Relaxed crystal structures

LaY (P63/mmc), relaxed in r2SCAN:
{"group": "P6_3/mmc", "cell": {"a": 3.694, "c": 11.956}, "sites": [["La", "2a", 0, 0, 0], ["Y", "2c", "1/3", "2/3", 0.25]]}
